Relaxed structures from a DFT study of these cases:
- Ge on Zn's site with added H near the interface of amorphous HfO2 on amorphous InGaZn4O7
- Ge on Zn's site near the interface of amorphous HfO2 on amorphous InGaZn4O7

They can include metastable forms and reference structures, such as a clean host or a free molecule. Learned potentials proposed many of the starting structures, and made any amorphous part.

A periodic cell (Ga11GeHHf40In11O157Zn43, charge +3), relaxed in r2SCAN:
264
Lattice="11 0 0 0 11 0 0 0 26.5684" pbc="T T T"
O 4.389 8.61 0.134
O 10.955 7.113 0.547
O 2.944 6.478 0.639
In 1.516 2.505 0.827
O 6.784 8.972 0.91
O 9.729 9.495 0.875
Zn 0.182 10.778 1.038
Zn 7.325 7.105 1.089
O 6.175 5.543 1.311
Zn 5.92 1.789 1.411
Zn 2.835 8.369 1.396
O 1.314 4.464 1.462
O 5.171 10.975 1.542
O 1.836 9.943 1.617
In 8.002 10.521 1.557
Zn 4.418 6.017 1.915
O 10.883 1.575 2
Zn 10.165 7.924 2.148
Zn 3.335 0.043 2.167
O 7.818 1.437 2.303
O 2.646 1.849 2.47
Zn 5.544 9.158 2.481
O 5.451 3.208 2.619
Ga 9.321 2.369 2.717
O 8.914 4.133 2.655
Zn 6.944 4.372 2.674
O 8.431 7.233 2.773
O 4.252 7.81 2.844
Zn 1.49 5.169 3.202
O 3.472 5.414 3.577
O 7.058 9.958 3.588
Zn 0.994 1.83 3.692
In 3.749 3.207 3.71
O 0.12 6.495 3.659
O 10.228 9.174 3.923
O 4.011 10.57 4.047
In 9.075 5.683 4.107
Zn 8.171 8.593 4.327
Zn 5.809 0.249 4.374
O 1.733 3.503 4.434
O 9.962 1.896 4.471
Ga 3.683 7.055 4.512
O 7.111 4.904 4.617
O 2.204 8.313 4.644
Zn 10.091 10.964 4.633
Ga 0.39 7.964 4.737
O 5.041 2.063 5.043
O 1.27 0.294 5.098
Ga 2.722 10.031 5.151
Zn 6.356 3.389 5.429
O 8.297 7.208 5.676
O 5.027 7.398 5.733
Zn 1.034 4.623 5.884
O 10.06 4.939 5.886
Zn 9.546 3.038 6.057
Zn 6.54 6.168 6.066
O 2.387 5.987 6.223
O 8.999 10.595 6.184
O 6.018 10.846 6.415
O 0.132 7.959 6.578
Ga 1.215 1.304 6.653
O 7.752 2.462 6.749
Zn 5.414 8.993 6.727
Zn 4.697 1.334 6.772
O 0.407 2.899 6.946
O 5.398 4.556 6.892
O 3.166 9.478 6.923
Ga 7.675 0.559 6.973
Zn 2.101 7.675 7.202
In 9.498 6.553 7.309
Zn 10.168 9.57 7.29
O 2.893 1.19 7.449
Zn 3.709 5.264 7.434
O 0.466 0.05 7.85
O 7.699 5.534 8.024
In 6.647 3.668 8.383
O 6.336 8.336 8.364
O 5.267 2.058 8.512
Ga 2.639 10.508 8.47
Zn 0.649 3.884 8.672
O 9.353 8.425 8.704
O 7.714 0.301 8.788
O 10.779 5.633 8.761
O 3.389 6.969 8.828
O 2.61 4.149 8.867
O 1.562 8.941 9.058
Zn 3.357 2.379 9.2
H 2.132 8.199 9.36
Ga 0.301 0.928 9.501
Zn 4.638 8.344 9.474
Zn 5.739 0.566 9.608
In 6.782 6.47 9.63
O 4.204 10.253 9.578
O 10.718 2.598 9.809
In 7.61 9.375 9.819
O 2.087 0.726 9.93
O 5.338 4.969 10.066
In 10.723 8.923 10.241
O 7.369 3.181 10.409
In 3.296 5.504 10.394
Zn 8.212 1.395 10.47
Ga 10.326 5.861 10.483
O 10.167 10.899 10.455
O 8.509 6.149 10.896
O 6.048 7.993 10.888
O 6.873 0.017 11.117
O 4.056 2.175 11.051
O 0.636 7.195 11.068
Zn 5.573 3.405 11.361
In 3.414 0.032 11.54
O 8.908 8.881 11.486
Zn 8.426 4.286 11.656
O 10.481 4.543 11.736
O 3.525 7.337 11.733
Zn 10.736 2.59 11.783
O 1.676 9.642 11.957
O 2.368 4.737 12.135
Ge 1.917 7.929 12.147
O 9.046 1.618 12.314
Zn 9.381 10.652 12.283
Zn 2.704 2.7 12.399
Zn 8.3 7.391 12.579
Ga 5.156 8.028 12.627
O 4.767 9.821 12.612
O 1.001 1.806 12.975
Zn 6.429 10.83 13.003
O 5.132 4.019 13.176
Zn 0.51 5.414 13.175
O 6.533 7.015 13.39
O 3.666 0.947 13.462
O 8.182 4.119 13.551
O 1.448 7.204 13.658
O 6.542 1.645 13.833
Zn 3.49 4.98 13.775
O 9.638 6.635 13.823
Zn 1.018 10.918 13.829
Ga 8.277 2.297 13.938
O 10.233 9.969 13.861
Zn 6.473 5.081 13.982
O 7.239 9.578 14.262
O 2.902 3.167 14.392
Zn 10.672 8.142 14.46
O 4.506 8.167 14.607
Zn 4.047 10.275 14.606
Hf 4.787 2.228 14.708
O 10.907 4.271 14.654
O 2.159 9.691 14.903
Hf 1.091 2.688 15.031
O 9.378 1.522 15.198
Hf 9.244 5.26 15.362
O 3.022 5.754 15.45
Hf 8.789 10.291 15.421
Hf 2.603 7.729 15.529
Hf 6.529 7.848 15.538
O 7.251 5.89 15.601
O 1.011 0.855 15.653
O 4.749 0.668 16.012
O 5.04 3.776 16.029
O 0.66 7.692 16.105
O 8.509 8.298 16.088
O 8.177 3.714 16.175
O 7.558 0.439 16.529
O 10.372 9.866 16.576
O 1.794 3.333 16.809
O 5.348 6.604 16.969
O 5.877 9.114 16.984
Hf 1.376 10.321 16.97
O 9.761 5.978 17.131
Hf 3.34 4.661 17.182
O 2.941 8.829 17.193
Hf 8.735 2.058 17.252
Hf 6.587 4.702 17.379
Hf 10.196 7.951 17.54
Hf 5.852 0.089 17.675
O 1.999 0.755 18.136
O 10.201 3.475 18.078
O 10.193 0.957 18.245
Hf 4.506 7.929 18.22
O 7.237 2.888 18.319
O 2.965 6.301 18.31
Hf 0.886 2.331 18.537
O 4.875 4.304 18.495
O 0.475 9.306 18.647
O 7.648 5.803 18.715
O 8.793 8.669 18.901
O 7.503 0.335 18.984
O 4.757 9.899 18.974
O 5.101 1.515 19.199
O 2.301 3.862 19.179
Hf 9.531 5.114 19.195
O 0.191 6.74 19.211
Hf 9.333 10.618 19.593
O 5.634 7.422 19.84
Hf 4.178 3.266 20.099
Hf 1.781 5.688 20.115
Hf 7.19 2.018 20.33
Hf 7.662 7.724 20.305
O 8.621 3.654 20.399
O 0.6 2.035 20.515
Hf 1.12 8.864 20.466
Hf 4.367 0.012 20.563
O 2.405 10.385 20.597
O 2.717 7.569 20.654
O 8.97 1.151 20.836
O 10.915 4.681 20.757
O 8.945 6.409 20.932
O 10.856 10.386 21.046
O 5.884 3.447 21.106
O 3.336 1.722 21.166
O 3.519 4.972 21.213
O 8.333 9.535 21.267
O 6.162 0.544 21.438
Hf 9.982 2.768 21.595
Hf 4.684 7.388 21.694
Hf 1.581 0.806 21.863
O 4.709 9.46 21.876
O 10.945 7.966 22.042
O 6.704 7.998 22.166
O 1.38 5.91 22.324
Hf 10.17 5.914 22.493
O 5.729 5.897 22.65
O 7.837 2.547 22.669
Hf 6.58 10.047 22.723
O 1.663 3.155 22.899
Hf 9.9 9.88 22.865
O 10.822 1.146 22.973
Hf 6.515 4.08 22.983
O 1.561 9.703 22.966
Hf 2.876 4.597 23.146
O 10.27 3.955 23.233
O 8.251 5.492 23.446
O 3.565 7.34 23.371
Hf 1.528 7.684 23.464
O 4.591 3.475 23.622
O 8.278 10.89 23.555
O 2.446 0.943 23.749
O 8.842 8.264 23.772
Hf 7.099 7.088 24.103
O 5.708 0.597 24.237
Hf 0.473 2.479 24.517
O 10.943 6.72 24.478
O 6.046 8.901 24.507
Hf 7.74 1.509 24.649
O 2.434 5.691 24.826
O 10.764 9.697 24.755
Hf 4.065 1.871 24.857
Zn 9.097 4.163 24.928
O 7.153 3.573 24.975
Hf 1.836 10.431 24.962
O 9.515 2.096 25.144
O 5.594 6.118 25.259
O 2.13 8.425 25.282
O 2.364 2.938 25.522
Hf 3.906 7.163 25.455
Hf 9.847 8.103 25.64
O 3.64 0.029 25.803
O 10.945 4.119 25.753
O 8.187 7.004 25.908
O 0.833 0.878 26.039
Hf 5.541 10.185 26.067
O 7.256 0.406 26.32
Zn 5.885 4.399 26.264
O 5.066 2.616 26.405
Hf 1.084 5.637 26.397

A periodic cell (Ga11GeHHf40In11O157Zn43, charge +3), relaxed in HSE06:
264
Lattice="11 0 0 0 11 0 0 0 26.5684" pbc="T T T"
O 4.384 8.604 0.087
O 2.917 6.501 0.624
O 10.899 7.141 0.559
In 1.526 2.534 0.84
O 6.747 8.996 0.918
O 9.701 9.531 0.877
Zn 0.171 10.812 1.044
Zn 7.291 7.122 1.107
O 6.126 5.56 1.304
Zn 2.84 8.404 1.384
Zn 5.858 1.805 1.465
O 1.33 4.49 1.466
O 5.128 10.989 1.519
O 1.833 9.976 1.569
In 7.969 10.534 1.561
Zn 4.369 6.022 1.947
O 10.878 1.62 1.974
Zn 3.299 0.072 2.215
O 7.8 1.457 2.241
Zn 10.14 7.946 2.199
O 2.616 1.883 2.489
Zn 5.529 9.202 2.512
O 5.36 3.247 2.621
O 8.862 4.131 2.643
Ga 9.296 2.375 2.706
Zn 6.884 4.374 2.691
O 8.393 7.238 2.775
O 4.236 7.841 2.816
Zn 1.454 5.184 3.232
O 3.433 5.467 3.631
O 7.043 9.982 3.595
Zn 0.954 1.86 3.724
O 0.075 6.499 3.657
In 3.708 3.23 3.772
O 10.217 9.158 3.937
In 9.017 5.677 4.099
O 3.972 10.547 4.054
O 9.93 1.867 4.448
O 1.706 3.545 4.444
Zn 8.158 8.61 4.37
Zn 5.758 0.196 4.472
Ga 3.674 7.137 4.5
O 7.063 4.855 4.619
O 2.164 8.315 4.613
Zn 10.083 10.936 4.707
Ga 0.365 7.933 4.779
O 1.256 0.299 5.12
O 4.976 2.061 5.08
Ga 2.69 10.009 5.183
Zn 6.324 3.359 5.503
O 8.219 7.17 5.663
O 5.006 7.415 5.72
O 9.993 4.915 5.829
Zn 0.984 4.644 5.944
Zn 6.467 6.137 6.042
Zn 9.522 3.017 6.061
O 8.946 10.502 6.203
O 2.262 6.011 6.442
O 5.981 10.828 6.469
O 0.017 7.911 6.577
Ga 1.172 1.28 6.699
Zn 4.629 1.297 6.81
O 7.736 2.405 6.781
O 0.394 2.896 6.915
O 5.362 4.538 6.924
Zn 5.28 8.958 6.88
O 3.204 9.473 6.909
Ga 7.66 0.5 7.003
In 9.419 6.519 7.28
Zn 10.144 9.524 7.392
O 2.827 1.127 7.517
Zn 3.682 5.268 7.51
Zn 1.954 7.632 7.52
O 0.294 0.12 7.842
O 7.637 5.497 8.049
In 6.622 3.637 8.42
O 5.245 2.047 8.533
O 6.264 8.31 8.49
Ga 2.581 10.383 8.506
O 10.616 5.425 8.64
Zn 0.672 3.788 8.682
O 7.683 0.195 8.823
O 9.352 8.347 8.784
O 2.611 4.085 8.924
O 1.487 8.918 8.95
O 3.51 6.855 9.008
Zn 3.333 2.306 9.201
Zn 5.813 0.48 9.489
O 4.245 10.3 9.479
Ga 0.264 0.825 9.552
In 6.651 6.445 9.602
Zn 4.528 8.375 9.724
O 10.787 2.521 9.85
In 7.665 9.275 9.877
O 2.052 0.602 10.005
H 1.092 6.829 9.965
O 5.358 4.846 10.109
Ga 10.114 5.674 10.34
In 10.857 8.88 10.318
O 7.363 3.015 10.435
In 3.324 5.406 10.477
O 10.03 10.861 10.462
Zn 8.215 1.234 10.569
O 0.535 6.869 10.757
O 8.364 6.016 10.868
O 6.072 7.921 10.999
O 4.018 2.116 11.105
O 6.756 10.905 11.192
In 3.579 0.047 11.446
Zn 5.591 3.294 11.372
O 8.963 8.774 11.519
Zn 8.359 4.161 11.674
O 10.366 4.45 11.69
Zn 10.691 2.511 11.797
O 3.844 9.051 11.886
O 1.201 9.392 11.918
O 2.231 4.503 12.026
Zn 2.572 2.623 12.303
O 3.629 6.722 12.326
Zn 9.368 10.512 12.345
O 9.063 1.504 12.442
Zn 8.336 7.255 12.514
Ge 2.373 8.259 12.63
Ga 5.172 7.794 12.667
O 0.993 1.627 12.942
Zn 0.569 5.316 13.013
Zn 6.401 10.966 13.13
O 5.178 3.951 13.193
O 4.419 0.428 13.391
O 6.642 6.945 13.449
Zn 3.505 5 13.493
O 8.265 4.087 13.59
O 1.381 7.061 13.576
Zn 1.026 10.693 13.655
O 9.621 6.573 13.849
O 6.714 1.737 14.018
Zn 6.55 5.017 13.999
O 10.224 9.917 13.979
Ga 8.454 2.296 14.075
O 2.405 9.236 14.191
O 2.941 2.799 14.276
Zn 10.747 8.047 14.312
O 7.307 9.659 14.279
O 0.011 4.147 14.574
O 4.724 8.228 14.574
Hf 4.877 2.268 14.694
Zn 4.099 10.158 14.949
Hf 1.065 2.446 14.994
O 3.026 5.59 15.229
O 9.698 1.629 15.321
Hf 9.354 5.174 15.311
O 1.354 0.507 15.475
Hf 6.681 7.86 15.476
Hf 8.874 10.286 15.51
O 7.366 5.868 15.596
Hf 2.583 7.54 15.562
O 5.04 3.82 16.036
O 4.742 0.8 16.089
O 0.706 7.875 16.082
O 8.597 8.355 16.133
O 8.191 3.694 16.179
O 7.63 0.571 16.479
O 1.792 3.24 16.729
O 3.106 9.205 16.774
O 10.372 9.963 16.821
O 5.963 9.265 16.908
Hf 3.306 4.668 17.017
O 5.627 6.763 16.956
O 9.802 6.012 17.066
Hf 1.399 10.361 17.141
Hf 8.736 2.122 17.343
Hf 6.614 4.824 17.345
O 3.055 6.695 17.498
Hf 5.894 0.214 17.634
Hf 10.256 7.943 17.571
Hf 4.605 8.117 18.013
O 10.195 3.564 18.124
O 1.951 0.853 18.22
O 10.226 1.061 18.34
O 7.238 3.049 18.36
O 4.792 4.534 18.435
Hf 0.861 2.459 18.582
O 7.665 5.934 18.734
O 0.731 9.119 18.702
O 7.543 0.511 18.927
O 8.879 8.707 18.944
O 4.725 10.049 18.89
O 2.237 4.105 19.087
O 5.124 1.649 19.182
Hf 9.492 5.171 19.223
O 0.141 6.598 19.182
Hf 9.288 10.692 19.627
O 5.553 7.559 19.752
Hf 4.175 3.417 20.039
Hf 7.155 2.128 20.346
Hf 1.575 5.653 20.348
Hf 7.625 7.755 20.254
O 8.584 3.715 20.442
Hf 4.354 0.144 20.509
O 0.55 2.181 20.553
O 2.639 7.488 20.631
Hf 1.192 8.966 20.609
O 2.412 10.514 20.662
O 8.92 1.21 20.877
O 10.799 4.732 20.882
O 8.887 6.474 20.97
O 10.809 10.428 21.031
O 3.298 1.868 21.058
O 5.838 3.555 21.095
O 8.259 9.602 21.235
O 3.384 4.913 21.278
O 6.124 0.623 21.41
Hf 4.642 7.461 21.649
Hf 9.899 2.82 21.669
O 4.692 9.528 21.791
Hf 1.573 0.976 21.875
O 10.949 7.943 22.04
O 6.662 8.04 22.121
O 1.307 5.863 22.435
O 5.67 5.949 22.578
Hf 10.033 5.991 22.6
O 7.764 2.604 22.667
Hf 6.545 10.092 22.668
O 1.586 3.09 22.914
O 1.516 9.658 22.933
Hf 9.876 9.892 22.865
O 10.808 1.163 23.004
Hf 6.456 4.148 23.007
Hf 2.808 4.535 23.216
O 10.191 4.002 23.309
O 3.53 7.393 23.348
O 8.155 5.52 23.462
Hf 1.486 7.66 23.514
O 8.252 10.9 23.541
O 4.553 3.499 23.644
O 2.54 0.891 23.68
O 8.855 8.23 23.715
Hf 7.043 7.154 24.082
O 5.692 0.642 24.215
O 10.887 6.736 24.529
O 6.04 8.96 24.458
Hf 0.385 2.498 24.58
Hf 7.678 1.508 24.653
O 10.74 9.701 24.737
O 2.379 5.728 24.831
Hf 4.059 1.863 24.871
Hf 1.83 10.447 24.918
O 7.121 3.588 24.986
Zn 9.041 4.155 25.006
O 9.454 2.102 25.176
O 5.559 6.119 25.197
O 2.106 8.452 25.286
Hf 3.874 7.165 25.44
O 2.33 2.955 25.487
Hf 9.804 8.144 25.675
O 3.621 0.032 25.785
O 10.904 4.135 25.809
O 8.123 7.086 25.889
O 0.832 0.9 25.999
Hf 5.523 10.19 26.082
O 7.248 0.376 26.287
Zn 5.858 4.411 26.282
O 5.052 2.614 26.408
Hf 1.046 5.67 26.435

A periodic cell (Ga11GeHHf40In11O157Zn43, charge +3), relaxed in HSE06:
264
Lattice="11 0 0 0 11 0 0 0 26.5684" pbc="T T T"
O 4.378 8.594 0.092
O 2.905 6.501 0.627
O 10.889 7.135 0.558
In 1.538 2.528 0.831
O 6.748 8.989 0.929
O 9.703 9.528 0.881
Zn 0.175 10.809 1.048
Zn 7.296 7.118 1.109
O 6.131 5.556 1.309
Zn 5.871 1.784 1.434
Zn 2.833 8.407 1.385
O 1.317 4.481 1.461
O 5.124 10.974 1.526
O 1.825 9.974 1.612
In 7.97 10.531 1.56
Zn 4.381 6.059 1.941
O 10.903 1.612 1.991
Zn 3.301 0.077 2.222
Zn 10.142 7.959 2.184
O 7.83 1.447 2.259
O 2.638 1.899 2.482
Zn 5.529 9.195 2.522
O 5.414 3.207 2.625
O 8.902 4.132 2.634
Ga 9.324 2.372 2.71
Zn 6.918 4.356 2.666
O 8.412 7.236 2.794
O 4.214 7.854 2.833
Zn 1.482 5.18 3.216
O 3.461 5.463 3.617
O 7.047 9.975 3.603
Zn 0.99 1.874 3.73
O 0.112 6.523 3.652
In 3.754 3.231 3.759
O 10.212 9.191 3.942
In 9.079 5.666 4.086
O 3.978 10.639 4.085
O 1.747 3.555 4.45
Zn 8.186 8.615 4.363
Zn 5.785 0.219 4.473
O 9.962 1.908 4.466
Ga 3.627 7.126 4.527
O 7.109 4.874 4.58
O 2.176 8.373 4.61
Zn 10.108 10.978 4.715
Ga 0.388 7.98 4.751
O 5.023 2.15 5.137
O 1.277 0.349 5.159
Ga 2.709 10.055 5.203
Zn 6.398 3.418 5.571
O 8.247 7.173 5.698
O 5.011 7.498 5.668
Zn 6.463 6.252 5.838
O 10.068 4.959 5.853
Zn 1.094 4.664 5.955
Zn 9.588 3.046 6.09
O 8.986 10.557 6.224
O 2.422 6.045 6.356
O 6.002 10.837 6.461
O 0.084 7.96 6.559
Ga 1.212 1.339 6.741
Zn 4.646 1.291 6.812
O 7.795 2.434 6.813
Zn 5.294 8.973 6.912
O 3.214 9.517 6.932
Ga 7.671 0.523 7.022
O 0.442 2.962 6.963
O 5.644 4.758 7.01
In 9.54 6.575 7.262
Zn 10.187 9.573 7.38
Zn 2.033 7.63 7.496
O 2.86 1.187 7.575
Zn 3.851 5.364 7.553
O 0.397 0.11 7.871
O 5.291 2.083 8.5
In 6.709 3.631 8.503
O 8.123 5.308 8.544
O 6.326 8.22 8.468
Ga 2.564 10.414 8.529
Zn 0.737 3.916 8.746
O 9.361 8.353 8.734
O 7.638 0.175 8.823
O 10.823 5.683 8.77
O 2.671 4.174 8.888
O 3.627 6.894 8.91
O 1.518 8.875 8.968
Zn 3.41 2.411 9.186
Zn 5.805 0.536 9.523
O 4.265 10.315 9.478
Ga 0.277 0.824 9.597
In 6.518 6.43 9.658
Zn 4.517 8.405 9.743
O 10.886 2.553 9.829
In 7.624 9.269 9.896
O 5.324 4.774 9.967
Ga 9.503 5.376 9.961
O 2.033 0.503 10.07
H 1.843 7.742 10.112
In 10.79 8.805 10.245
O 9.946 10.868 10.367
O 7.359 2.977 10.499
In 3.143 5.544 10.49
Zn 8.209 1.194 10.617
O 1.56 7.22 10.914
O 8.11 6.017 11.029
O 6.029 8.03 11.018
O 3.995 2.091 11.073
O 6.734 10.898 11.201
Zn 5.518 3.347 11.348
O 10.191 4.518 11.489
O 8.979 8.741 11.482
In 3.601 10.987 11.456
Zn 10.665 2.61 11.773
Zn 8.229 4.149 11.81
O 3.621 8.879 11.789
O 0.865 9.534 11.93
O 2.081 4.457 12.012
Zn 2.528 2.6 12.245
O 4.002 6.323 12.238
Zn 9.528 10.491 12.299
O 9.103 1.497 12.439
Ge 2.039 8.305 12.433
Zn 8.327 7.277 12.56
Ga 5.096 7.706 12.665
O 0.936 1.667 12.933
Zn 0.437 5.322 12.893
Zn 6.415 10.909 13.139
O 5.226 3.851 13.208
O 4.424 0.349 13.357
Zn 3.473 4.906 13.459
O 1.405 7.029 13.525
O 6.635 6.975 13.486
O 8.237 4.051 13.684
Zn 0.958 10.752 13.695
O 9.654 6.553 13.829
O 6.729 1.657 14.047
Zn 6.494 5.042 14.012
O 10.157 9.918 14.026
Ga 8.458 2.24 14.068
O 2.283 9.263 14.071
O 2.956 2.771 14.239
O 7.266 9.623 14.327
Zn 10.719 8.051 14.356
O 10.971 4.141 14.512
O 4.628 8.187 14.542
Hf 4.897 2.258 14.69
Zn 4.008 10.14 14.914
Hf 1.079 2.487 14.968
O 3.013 5.57 15.191
Hf 9.343 5.164 15.322
O 9.656 1.626 15.36
Hf 2.59 7.543 15.43
O 1.317 0.554 15.485
Hf 6.659 7.853 15.475
Hf 8.828 10.265 15.549
O 7.363 5.869 15.601
O 5.043 3.813 16.023
O 4.711 0.784 16.073
O 0.709 7.882 16.059
O 8.582 8.325 16.15
O 8.189 3.73 16.252
O 7.596 0.562 16.517
O 1.78 3.268 16.718
O 3.091 9.215 16.675
O 10.352 9.954 16.846
O 5.927 9.25 16.904
Hf 3.295 4.693 16.993
O 5.604 6.741 16.952
O 9.815 5.999 17.074
Hf 1.386 10.346 17.11
Hf 8.718 2.119 17.346
Hf 6.602 4.817 17.35
O 3.031 6.711 17.443
Hf 5.845 0.201 17.629
Hf 10.277 7.924 17.574
Hf 4.562 8.102 17.986
O 10.187 3.557 18.14
O 1.921 0.835 18.209
O 10.186 1.059 18.359
O 7.202 3.015 18.374
O 4.767 4.526 18.43
Hf 0.848 2.447 18.579
O 7.654 5.929 18.74
O 0.78 9.081 18.672
O 4.655 10.034 18.872
O 7.482 0.455 18.963
O 8.896 8.679 18.958
O 2.214 4.09 19.1
O 5.085 1.632 19.18
Hf 9.481 5.161 19.228
O 0.131 6.59 19.2
Hf 9.247 10.681 19.622
O 5.526 7.552 19.737
Hf 4.151 3.402 20.028
Hf 7.606 7.734 20.24
Hf 7.128 2.105 20.345
O 8.561 3.701 20.444
Hf 1.558 5.631 20.362
Hf 4.325 0.126 20.505
O 0.527 2.165 20.55
O 2.619 7.467 20.644
Hf 1.171 8.945 20.592
O 2.386 10.496 20.669
O 8.894 1.194 20.884
O 10.776 4.721 20.893
O 8.863 6.459 20.979
O 10.782 10.399 21.015
O 3.271 1.853 21.052
O 5.814 3.536 21.095
O 8.23 9.588 21.239
O 3.369 4.894 21.289
O 6.088 0.613 21.421
Hf 4.625 7.441 21.639
Hf 9.877 2.806 21.663
O 4.676 9.507 21.782
Hf 1.552 0.964 21.871
O 10.938 7.919 22.037
O 6.644 8.017 22.115
O 1.292 5.839 22.448
O 5.654 5.933 22.584
Hf 10.014 5.98 22.603
O 7.746 2.585 22.678
Hf 6.531 10.071 22.655
O 1.561 3.068 22.908
O 1.482 9.648 22.934
Hf 9.862 9.875 22.856
O 10.789 1.141 23.007
Hf 6.435 4.128 23.004
Hf 2.788 4.508 23.223
O 10.171 3.982 23.312
O 3.522 7.392 23.348
O 8.139 5.5 23.472
Hf 1.479 7.647 23.505
O 8.233 10.875 23.547
O 4.537 3.48 23.644
O 2.537 0.872 23.671
O 8.85 8.2 23.704
Hf 7.027 7.138 24.076
O 5.676 0.63 24.231
O 10.883 6.726 24.533
O 6.033 8.949 24.459
Hf 7.666 1.494 24.644
Hf 0.358 2.491 24.577
O 10.715 9.698 24.739
O 2.375 5.718 24.833
Hf 4.046 1.844 24.868
Hf 1.809 10.437 24.907
O 7.096 3.57 24.991
Zn 9.017 4.145 25.006
O 9.436 2.09 25.186
O 5.545 6.112 25.205
O 2.091 8.447 25.283
Hf 3.861 7.16 25.437
O 2.31 2.952 25.467
Hf 9.796 8.131 25.664
O 3.603 0.017 25.791
O 10.886 4.131 25.808
O 8.111 7.082 25.889
O 0.825 0.894 26.002
Hf 5.51 10.18 26.08
O 7.221 0.389 26.306
Zn 5.835 4.404 26.281
O 5.011 2.615 26.417
Hf 1.034 5.664 26.428
